Relaxed surfaces of Ba6HfMnMg2Mo2O18 (Immm)

Miller indices refer to the conventional cell with roughly a = 17.2 Å, b = 8.1 Å, c = 5.7 Å. A slab's termination, or an adsorbate's site, needn't be the most stable one. Unless it was free, the lattice is the bulk crystal's, which may come from another functional.

A (101) slab with O2H added as an adsorbate (24 Ba, 1 H, 4 Hf, 8 Mg, 4 Mn, 8 Mo and 74 O atoms, net moment 3 μB), relaxed in r2SCAN+U with the first 36 atoms held:
123
Lattice="9.9441 0 0 -3.3792 14.7658 0 0 0 26.6773" pbc="T T F"
O 4.564 6.738 6.574
O -2.098 14.121 6.574
Ba -0.244 6.525 6.851
Ba 3.038 13.908 6.851
O 2.326 5.659 7.407
O 5.608 13.043 7.407
O 0.753 1.709 7.625
O 5.572 1.769 7.618
O 4.036 9.092 7.625
O -1.089 9.151 7.618
O 7.54 5.633 7.717
Mo 3.357 7.323 7.714
O 0.878 13.016 7.718
Mo -3.305 14.706 7.714
Mg 1.457 3.711 7.863
Mg 4.739 11.093 7.864
Ba 5.282 4.45 8.184
Ba -1.38 11.833 8.184
O 8.278 0.661 8.258
O 1.617 8.044 8.258
Ba 3.361 0.62 8.499
Ba 6.643 8.003 8.498
O -0.084 4.545 8.555
O 3.199 11.928 8.555
Hf 6.626 1.535 9.243
Hf -0.035 8.917 9.243
O 4.04 6.895 9.311
O -2.622 14.278 9.312
O 2.625 3.289 9.366
O 7.445 3.386 9.397
Mn 8.259 5.173 9.387
O -0.828 6.974 9.436
O 5.908 10.672 9.365
O 0.784 10.769 9.397
Mn 1.597 12.555 9.387
O 2.454 14.357 9.436
O 6.666 5.871 10.192
O 0.006 13.258 10.224
Ba -0.065 2.355 10.321
Ba 1.532 5.865 10.334
Ba 3.217 9.718 10.333
Ba 4.817 13.232 10.341
O 4.952 2.209 10.382
O -1.709 9.613 10.355
O 2.517 1.185 11.123
O -0.869 4.782 11.131
O 5.794 8.595 11.084
O 2.419 12.169 11.14
O 7.598 1.077 11.237
Mo 3.319 2.959 11.163
O 4.086 4.678 11.167
Mg 5.035 6.599 11.213
O 0.919 8.467 11.232
Mo 6.607 10.338 11.155
O -2.566 12.077 11.194
Mg -1.647 13.966 11.2
O 1.746 3.631 11.992
O 5.031 11.018 11.987
Ba 6.678 3.825 12.087
Ba 8.218 7.243 12.084
Ba 0.035 11.158 12.083
Ba 1.598 14.635 12.072
O 9.908 0.034 12.212
O 3.216 7.421 12.177
O 4.042 2.59 12.927
O 7.349 9.936 12.881
Mo 8.321 0.736 13.011
Mg -0.077 4.485 12.972
O 5.826 6.272 13.042
O 0.89 6.358 13.003
Mo 1.636 8.09 13.021
Mg 3.246 11.822 12.991
O 4.173 13.761 13.031
O 9.122 2.477 13.065
O 2.437 9.847 13.068
O -0.769 13.605 13.162
O 6.671 1.466 13.765
Ba 3.434 5.211 13.844
O 0.011 8.816 13.76
Ba 1.741 1.355 13.897
Ba 5.019 8.759 13.899
Ba 6.637 12.531 13.901
O 8.231 5.183 13.981
O 1.602 12.595 13.976
O 4.169 0.3 14.729
O 5.782 4.082 14.742
O -0.862 11.438 14.695
O 8.961 0.447 14.818
Mn 6.64 5.899 14.783
O 7.452 7.659 14.759
O 2.328 7.788 14.821
Mn -0.007 13.29 14.768
Hf 5.001 2.151 14.934
O 0.931 4.163 14.86
Hf -1.698 9.535 14.903
O 4.225 11.433 14.863
O 5.032 6.525 15.617
Ba 1.577 10.429 15.641
O -1.703 13.912 15.565
Ba 8.261 3.084 15.684
O 6.583 10.423 15.716
Ba 3.134 14.003 15.793
O 3.344 3.016 15.92
Ba -0.348 6.639 16.017
Mg 3.489 7.349 16.334
O 0.52 12.93 16.293
Mg -3.214 14.727 16.321
O 6.069 1.882 16.535
Mo 1.599 3.75 16.468
O 7.352 5.437 16.458
O -0.626 9.294 16.524
O 0.918 1.989 16.565
O 4.143 9.344 16.648
Mo 4.806 11.101 16.603
O 5.754 12.889 16.692
O 2.639 5.404 16.782
Ba 5.202 4.551 17.327
Ba -1.744 11.785 17.334
O 3.377 11.807 17.37
O 0.379 4.35 17.587
O 5.905 10.889 18.373
O 6.532 9.591 18.594
H 6.187 9.392 19.473

A (101) slab with O2H added as an adsorbate (24 Ba, 1 H, 4 Hf, 8 Mg, 4 Mn, 8 Mo and 74 O atoms, net moment 1 μB), relaxed in r2SCAN+U with the first 36 atoms held:
123
Lattice="9.9441 0 0 -3.3792 14.7658 0 0 0 26.6773" pbc="T T F"
O 4.564 6.738 6.574
O -2.098 14.121 6.574
Ba -0.244 6.525 6.851
Ba 3.038 13.908 6.851
O 2.326 5.659 7.407
O 5.608 13.043 7.407
O 0.753 1.709 7.625
O 5.572 1.769 7.618
O 4.036 9.092 7.625
O -1.089 9.151 7.618
O 7.54 5.633 7.717
Mo 3.357 7.323 7.714
O 0.878 13.016 7.718
Mo -3.305 14.706 7.714
Mg 1.457 3.711 7.863
Mg 4.739 11.093 7.864
Ba 5.282 4.45 8.184
Ba -1.38 11.833 8.184
O 8.278 0.661 8.258
O 1.617 8.044 8.258
Ba 3.361 0.62 8.499
Ba 6.643 8.003 8.498
O -0.084 4.545 8.555
O 3.199 11.928 8.555
Hf 6.626 1.535 9.243
Hf -0.035 8.917 9.243
O 4.04 6.895 9.311
O -2.622 14.278 9.312
O 2.625 3.289 9.366
O 7.445 3.386 9.397
Mn 8.259 5.173 9.387
O -0.828 6.974 9.436
O 5.908 10.672 9.365
O 0.784 10.769 9.397
Mn 1.597 12.555 9.387
O 2.454 14.357 9.436
O 6.668 5.872 10.192
O 0.012 13.252 10.201
Ba -0.068 2.35 10.318
Ba 1.532 5.86 10.331
Ba 3.218 9.724 10.339
Ba 4.815 13.236 10.348
O 4.952 2.21 10.379
O -1.708 9.607 10.361
O 2.514 1.201 11.097
O -0.868 4.783 11.128
O 5.792 8.595 11.087
O 7.582 1.077 11.238
Mo 3.323 2.959 11.157
O 4.087 4.682 11.16
Mg 5.039 6.592 11.208
O 0.922 8.473 11.238
Mo 6.61 10.34 11.154
O -2.574 12.069 11.167
O 2.412 12.169 11.178
Mg -1.631 13.959 11.207
O 1.75 3.632 11.996
O 5.038 11.018 12.009
Ba 6.681 3.816 12.09
Ba 8.223 7.24 12.086
Ba 0.018 11.168 12.085
Ba 1.583 14.643 12.078
O 9.883 0.031 12.173
O 3.218 7.417 12.171
O 4.052 2.584 12.921
O 7.361 9.947 12.889
Mo 8.323 0.728 13.008
Mg -0.076 4.48 12.967
O 5.831 6.269 13.04
O 0.877 6.364 12.992
Mo 1.647 8.083 13.017
Mg 3.268 11.808 13.028
O 4.165 13.756 13.049
O 9.111 2.478 13.051
O 2.454 9.837 13.089
O -0.813 13.648 13.052
Ba 1.745 1.36 13.843
O 6.684 1.449 13.791
Ba 3.443 5.191 13.841
O 0.025 8.837 13.782
Ba 5.035 8.735 13.885
Ba 6.647 12.541 13.896
O 8.238 5.179 13.981
O 1.591 12.544 14.08
O 4.161 0.292 14.742
O 5.793 4.073 14.739
O -0.877 11.485 14.732
O 9.039 0.442 14.786
Mn 6.645 5.881 14.784
O 2.331 7.741 14.808
O 7.467 7.662 14.763
Mn -0.077 13.302 14.759
Hf 5.005 2.127 14.947
O 0.937 4.154 14.853
Hf -1.672 9.526 14.904
O 4.196 11.463 14.926
O 5.044 6.51 15.617
Ba 8.271 3.069 15.679
Ba 1.613 10.34 15.699
O 6.589 10.393 15.722
O -1.579 13.909 15.652
O 3.357 3.009 15.916
Ba 3.196 13.996 15.882
Ba -0.348 6.614 16.026
Mg 3.49 7.309 16.326
O 0.835 12.809 16.324
Mg -3.16 14.717 16.312
O 0.943 1.967 16.549
Mo 1.608 3.733 16.459
O 7.36 5.422 16.455
O -0.639 9.286 16.546
O 6.079 1.892 16.551
O 4.127 9.312 16.596
Mo 4.886 11.034 16.602
O 5.868 12.901 16.631
O 2.642 5.388 16.778
Ba 5.214 4.53 17.338
Ba -1.681 11.8 17.386
O 0.381 4.322 17.576
O 3.657 11.815 17.6
O 6.041 10.682 18.298
H 5.222 12.228 19.025
O 6.016 11.731 19.292

A (101) slab with O2H added as an adsorbate (24 Ba, 1 H, 4 Hf, 8 Mg, 4 Mn, 8 Mo and 74 O atoms, net moment 1 μB), relaxed in r2SCAN+U with the first 36 atoms held:
123
Lattice="9.9441 0 0 -3.3792 14.7658 0 0 0 26.6773" pbc="T T F"
O 4.564 6.738 6.574
O -2.098 14.121 6.574
Ba -0.244 6.525 6.851
Ba 3.038 13.908 6.851
O 2.326 5.659 7.407
O 5.608 13.043 7.407
O 0.753 1.709 7.625
O 5.572 1.769 7.618
O 4.036 9.092 7.625
O -1.089 9.151 7.618
O 7.54 5.633 7.717
Mo 3.357 7.323 7.714
O 0.878 13.016 7.718
Mo -3.305 14.706 7.714
Mg 1.457 3.711 7.863
Mg 4.739 11.093 7.864
Ba 5.282 4.45 8.184
Ba -1.38 11.833 8.184
O 8.278 0.661 8.258
O 1.617 8.044 8.258
Ba 3.361 0.62 8.499
Ba 6.643 8.003 8.498
O -0.084 4.545 8.555
O 3.199 11.928 8.555
Hf 6.626 1.535 9.243
Hf -0.035 8.917 9.243
O 4.04 6.895 9.311
O -2.622 14.278 9.312
O 2.625 3.289 9.366
O 7.445 3.386 9.397
Mn 8.259 5.173 9.387
O -0.828 6.974 9.436
O 5.908 10.672 9.365
O 0.784 10.769 9.397
Mn 1.597 12.555 9.387
O 2.454 14.357 9.436
O 6.67 5.872 10.188
O 0.011 13.251 10.2
Ba -0.071 2.347 10.32
Ba 1.53 5.862 10.327
Ba 3.211 9.728 10.345
O 4.954 2.209 10.369
O -1.712 9.613 10.364
Ba 4.812 13.239 10.359
O 2.518 1.202 11.091
Mo 3.33 2.957 11.145
O 4.091 4.684 11.147
O -0.87 4.781 11.125
O 5.787 8.594 11.088
Mg 5.042 6.588 11.192
O 0.908 8.486 11.242
Mo 6.605 10.343 11.156
O -2.585 12.074 11.182
O 2.414 12.17 11.197
Mg -1.632 13.96 11.208
O 7.578 1.071 11.251
O 1.759 3.629 11.995
O 5.03 11.014 12.014
Ba 6.691 3.808 12.085
Ba 8.215 7.246 12.086
Ba 0.014 11.173 12.084
Ba 1.596 14.64 12.085
O 9.884 0.035 12.156
O 3.205 7.424 12.169
O 4.071 2.582 12.904
O 7.348 9.949 12.892
Mo 8.34 0.725 13.028
Mg -0.08 4.489 12.964
O 5.832 6.261 13.023
O 0.863 6.365 12.963
Mo 1.626 8.079 13.02
O -0.819 13.658 13.046
O 9.117 2.486 13.056
O 2.439 9.834 13.111
Mg 3.289 11.791 13.068
O 4.19 13.742 13.092
Ba 1.764 1.373 13.807
O 6.706 1.438 13.813
Ba 3.458 5.173 13.796
O 0.001 8.827 13.797
Ba 5.011 8.71 13.852
Ba 6.644 12.558 13.917
O 8.244 5.2 13.982
O 1.59 12.552 14.105
O 4.151 0.303 14.74
O 5.82 4.067 14.715
O -0.872 11.481 14.709
O 9.116 0.448 14.774
O 0.958 4.213 14.839
Mn 6.63 5.875 14.774
O 2.3 7.705 14.802
O 7.424 7.689 14.772
Mn -0.069 13.302 14.754
Hf 5.011 2.123 14.945
Hf -1.702 9.555 14.905
O 4.248 11.352 14.999
O 5.02 6.471 15.589
Ba 8.273 3.081 15.679
Ba 1.576 10.346 15.703
O 6.569 10.475 15.74
O -1.584 13.882 15.658
O 3.368 3.065 15.864
Ba -0.393 6.649 16.024
Ba 3.244 13.982 15.972
Mg 3.433 7.189 16.312
O 0.826 12.827 16.331
Mg 0.362 0.17 16.369
Mo 1.62 3.801 16.446
O 7.346 5.429 16.45
O 6.067 1.921 16.563
O 1.009 2.036 16.56
O -0.683 9.309 16.557
O 4.051 9.079 16.695
Mo 4.815 10.724 16.708
O 2.658 5.392 16.85
O 5.836 13.529 17.093
Ba 5.234 4.501 17.349
Ba -1.634 11.819 17.438
O 0.345 4.369 17.523
O 3.572 11.72 17.452
H 5.781 13.155 17.996
O 5.896 10.82 18.265
O 6.292 11.831 19.139

A (101) slab with O2H added as an adsorbate (24 Ba, 1 H, 4 Hf, 8 Mg, 4 Mn, 8 Mo and 74 O atoms, net moment 1 μB), relaxed in r2SCAN+U with the first 36 atoms held:
123
Lattice="9.9441 0 0 -3.3792 14.7658 0 0 0 26.6773" pbc="T T F"
O 4.564 6.738 6.574
O -2.098 14.121 6.574
Ba -0.244 6.525 6.851
Ba 3.038 13.908 6.851
O 2.326 5.659 7.407
O 5.608 13.043 7.407
O 0.753 1.709 7.625
O 5.572 1.769 7.618
O 4.036 9.092 7.625
O -1.089 9.151 7.618
O 7.54 5.633 7.717
Mo 3.357 7.323 7.714
O 0.878 13.016 7.718
Mo -3.305 14.706 7.714
Mg 1.457 3.711 7.863
Mg 4.739 11.093 7.864
Ba 5.282 4.45 8.184
Ba -1.38 11.833 8.184
O 8.278 0.661 8.258
O 1.617 8.044 8.258
Ba 3.361 0.62 8.499
Ba 6.643 8.003 8.498
O -0.084 4.545 8.555
O 3.199 11.928 8.555
Hf 6.626 1.535 9.243
Hf -0.035 8.917 9.243
O 4.04 6.895 9.311
O -2.622 14.278 9.312
O 2.625 3.289 9.366
O 7.445 3.386 9.397
Mn 8.259 5.173 9.387
O -0.828 6.974 9.436
O 5.908 10.672 9.365
O 0.784 10.769 9.397
Mn 1.597 12.555 9.387
O 2.454 14.357 9.436
O 6.669 5.872 10.193
O 0.012 13.253 10.201
Ba -0.067 2.351 10.318
Ba 1.533 5.86 10.331
Ba 3.218 9.724 10.339
Ba 4.815 13.235 10.348
O 4.953 2.209 10.379
O -1.707 9.607 10.36
O 2.513 1.201 11.098
O -0.868 4.782 11.129
O 5.793 8.594 11.087
O 7.582 1.077 11.24
Mo 3.323 2.959 11.158
O 4.087 4.682 11.16
Mg 5.039 6.592 11.208
O 0.923 8.472 11.239
Mo 6.61 10.339 11.154
O -2.574 12.069 11.168
O 2.413 12.168 11.178
Mg -1.631 13.959 11.207
O 1.75 3.631 11.997
O 5.038 11.017 12.008
Ba 6.681 3.816 12.09
Ba 8.222 7.239 12.085
Ba 0.019 11.169 12.084
Ba 1.582 14.642 12.078
O 9.882 0.031 12.174
O 3.219 7.417 12.172
O 4.052 2.585 12.921
O 7.363 9.945 12.886
Mo 8.323 0.727 13.01
Mg -0.076 4.48 12.969
O 5.832 6.268 13.041
O 0.881 6.363 12.997
Mo 1.647 8.083 13.017
Mg 3.267 11.809 13.027
O 9.112 2.476 13.054
O 2.454 9.838 13.09
O -0.813 13.647 13.052
O 4.166 13.754 13.051
Ba 1.745 1.358 13.844
O 6.684 1.448 13.793
Ba 3.444 5.192 13.841
O 0.026 8.834 13.78
Ba 5.033 8.736 13.886
Ba 6.647 12.539 13.898
O 8.239 5.179 13.981
O 1.596 12.546 14.085
O 4.157 0.294 14.744
O 5.794 4.074 14.739
O -0.869 11.482 14.726
O 9.039 0.436 14.789
Mn 6.645 5.88 14.784
O 2.335 7.747 14.812
O 7.466 7.662 14.763
Mn -0.079 13.3 14.759
Hf 5.005 2.127 14.946
O 0.937 4.152 14.854
Hf -1.675 9.526 14.902
O 4.21 11.455 14.923
O 5.046 6.509 15.618
Ba 8.271 3.067 15.679
Ba 1.612 10.342 15.699
O 6.594 10.404 15.715
O -1.582 13.9 15.651
O 3.357 3.01 15.917
Ba 3.193 13.997 15.878
Ba -0.347 6.614 16.024
Mg 3.49 7.302 16.328
O 0.829 12.81 16.326
Mg -3.158 14.715 16.319
Mo 1.608 3.731 16.459
O 7.363 5.422 16.456
O -0.64 9.285 16.544
O 6.078 1.892 16.551
O 0.945 1.965 16.55
O 4.145 9.307 16.608
Mo 4.879 11.031 16.608
O 5.86 12.908 16.671
O 2.643 5.388 16.778
Ba 5.216 4.529 17.339
Ba -1.673 11.785 17.386
O 0.384 4.321 17.578
O 3.619 11.811 17.563
O 6.028 10.693 18.312
H 5.392 12.385 18.88
O 6.059 11.786 19.262

A (101) slab (24 Ba, 4 Hf, 8 Mg, 4 Mn, 8 Mo and 72 O atoms), relaxed in r2SCAN+U with the first 36 atoms held:
120
Lattice="9.9441 0 0 -3.3792 14.7658 0 0 0 26.6773" pbc="T T F"
O 4.564 6.738 6.574
O -2.098 14.121 6.574
Ba -0.244 6.525 6.851
Ba 3.038 13.908 6.851
O 2.326 5.659 7.407
O 5.608 13.043 7.407
O 0.753 1.709 7.625
O 5.572 1.769 7.618
O 4.036 9.092 7.625
O -1.089 9.151 7.618
O 7.54 5.633 7.717
Mo 3.357 7.323 7.714
O 0.878 13.016 7.718
Mo -3.305 14.706 7.714
Mg 1.457 3.711 7.863
Mg 4.739 11.093 7.864
Ba 5.282 4.45 8.184
Ba -1.38 11.833 8.184
O 8.278 0.661 8.258
O 1.617 8.044 8.258
Ba 3.361 0.62 8.499
Ba 6.643 8.003 8.498
O -0.084 4.545 8.555
O 3.199 11.928 8.555
Hf 6.626 1.535 9.243
Hf -0.035 8.917 9.243
O 4.04 6.895 9.311
O -2.622 14.278 9.312
O 2.625 3.289 9.366
O 7.445 3.386 9.397
Mn 8.259 5.173 9.387
O -0.828 6.974 9.436
O 5.908 10.672 9.365
O 0.784 10.769 9.397
Mn 1.597 12.555 9.387
O 2.454 14.357 9.436
O 6.67 5.871 10.193
O 0.008 13.254 10.193
Ba -0.07 2.344 10.33
Ba 1.53 5.859 10.336
Ba 3.212 9.727 10.33
Ba 4.813 13.242 10.337
O 4.951 2.217 10.38
O -1.711 9.6 10.38
O 2.511 1.207 11.091
O -0.868 4.78 11.134
O 5.794 8.59 11.091
O 2.414 12.163 11.134
O 7.58 1.09 11.248
Mo 3.321 2.958 11.155
O 4.086 4.684 11.166
Mg 5.04 6.582 11.203
O 0.918 8.472 11.249
Mo 6.603 10.341 11.155
O -2.575 12.067 11.166
Mg -1.622 13.965 11.204
O 1.749 3.635 11.998
O 5.032 11.017 11.998
Ba 6.683 3.81 12.089
Ba 8.226 7.241 12.089
Ba 0.022 11.193 12.089
Ba 1.564 14.625 12.089
O 9.877 0.035 12.179
O 3.216 7.418 12.179
O 4.047 2.58 12.93
O 7.33 9.963 12.929
Mo 8.306 0.711 13.022
Mg -0.075 4.469 12.974
O 5.833 6.271 13.043
O 0.879 6.369 13.011
Mo 1.645 8.094 13.022
Mg 3.207 11.851 12.973
O -0.828 13.655 13.044
O 4.161 13.751 13.011
O 9.116 2.462 13.086
O 2.454 9.846 13.086
Ba 1.753 1.325 13.849
O 6.676 1.452 13.798
Ba 3.435 5.191 13.84
Ba 5.036 8.706 13.849
O 0.015 8.835 13.8
Ba 6.717 12.574 13.841
O 8.24 5.181 13.985
O 1.578 12.565 13.985
O 5.794 4.078 14.742
O -0.868 11.461 14.741
O 4.18 0.284 14.781
O 9.002 0.381 14.811
Mn 6.65 5.878 14.791
O 7.463 7.666 14.782
O 2.342 7.764 14.812
Mn -0.012 13.262 14.791
Hf 5.001 2.135 14.935
O 0.926 4.159 14.866
Hf -1.66 9.517 14.934
O 4.207 11.542 14.867
O 5.049 6.507 15.621
O -1.613 13.889 15.623
Ba 8.266 3.049 15.679
Ba 1.605 10.431 15.679
O 3.349 3.01 15.92
O 6.63 10.392 15.916
Ba -0.319 6.601 15.996
Ba 2.964 13.984 15.995
Mg 3.506 7.338 16.315
Mg -3.154 14.724 16.314
Mo 1.608 3.73 16.463
O 7.368 5.418 16.461
Mo 4.89 11.112 16.463
O 0.708 12.801 16.46
O 6.054 1.9 16.56
O 0.93 1.961 16.551
O -0.61 9.286 16.562
O 4.213 9.344 16.555
O 2.639 5.394 16.772
O 5.923 12.774 16.773
Ba 5.209 4.527 17.328
Ba -1.452 11.906 17.327
O 0.399 4.314 17.603
O 3.682 11.7 17.603
